Relaxed structures from a DFT study of the aqueous cleavage of the Ge-S bond of Ge(OH)3-SGeH3 (a cluster model of sulfur-passivated germanium) by HF2⁻; 3 further explicit waters

They can include metastable forms and fragments. Learned potentials proposed many of the starting structures.

The reactants' complex (2 F, 2 Ge, 13 H, 6 O and 1 S atoms, charge -1, singlet), relaxed in B3LYP-D4 in a continuum of water:
24
pbc="F F F"
O 0.559 -1.141 0.595
Ge 1.496 0.314 0.131
O 0.532 1.278 -1.023
O 1.848 1.2 1.633
S 3.45 -0.154 -0.774
Ge 2.751 -1.2 -2.679
F -1.822 2.042 0.054
F -3.011 0.102 0.286
O -0.609 1.959 2.551
O -1.491 -1.68 -1.086
O -1.465 -0.7 2.484
H -0.121 -1.379 -0.093
H -0.337 1.556 -0.644
H 0.997 1.529 2.033
H 1.616 -2.163 -2.309
H 2.291 -0.132 -3.68
H 4.011 -1.932 -3.156
H -2.44 1.077 0.165
H -1.334 -1.329 -1.976
H -1.032 2.18 1.695
H -2.117 -1.045 -0.668
H -0.683 -0.919 1.929
H -2.153 -0.503 1.816
H -0.934 1.043 2.715

The products' complex (2 F, 2 Ge, 13 H, 6 O and 1 S atoms, charge -1, singlet), relaxed in B3LYP-D4 in a continuum of water:
24
pbc="F F F"
O 1.444 -0.963 -0.87
Ge 1.26 0.727 -1.499
O 2.174 1.239 -2.967
O 0.202 1.884 -0.636
S -0.178 1.204 2.661
Ge 1.186 -0.593 2.861
F 2.696 1.285 -0.47
F -0.136 0.105 -2.564
O -2.459 -0.548 0.911
O -0.818 -2.384 -0.31
O -2.531 1.548 -0.857
H 2.134 -0.992 -0.188
H -2.58 0.76 -0.258
H -0.755 1.75 -0.845
H 0.534 -1.812 2.193
H 2.538 -0.258 2.214
H 1.317 -0.8 4.377
H -1.88 -1.225 0.478
H 1.645 1.042 -3.756
H 0.109 1.462 1.357
H -1.179 -2.65 -1.169
H -1.883 -0.126 1.578
H -2.849 1.23 -1.716
H 0.009 -1.884 -0.525

An intermediate (2 F, 2 Ge, 13 H, 6 O and 1 S atoms, charge -1, singlet), relaxed in B3LYP-D4 in a continuum of water:
24
pbc="F F F"
O -1.934 -1.039 0.192
Ge -0.259 -0.936 1.085
O -0.713 0.759 1.555
O -0.75 -2.289 2.177
S 1.138 -1.345 -0.613
Ge -0.175 -1.972 -2.344
F -2.911 0.521 -1.346
F 1.329 -0.694 2.176
O 2.821 1.447 1.458
O 1.823 2.596 -0.936
O -0.974 2.443 -0.595
H -2.221 -1.947 0.012
H -0.014 1.136 2.113
H 2.143 2.173 -0.11
H -0.911 -0.76 -2.928
H -1.153 -3.067 -1.896
H 0.848 -2.526 -3.351
H -2.48 -0.155 -0.697
H 2.336 0.634 1.725
H 3.739 1.163 1.335
H 0.845 2.521 -0.894
H -0.024 -2.488 2.79
H -0.891 1.89 0.219
H -1.613 1.935 -1.128
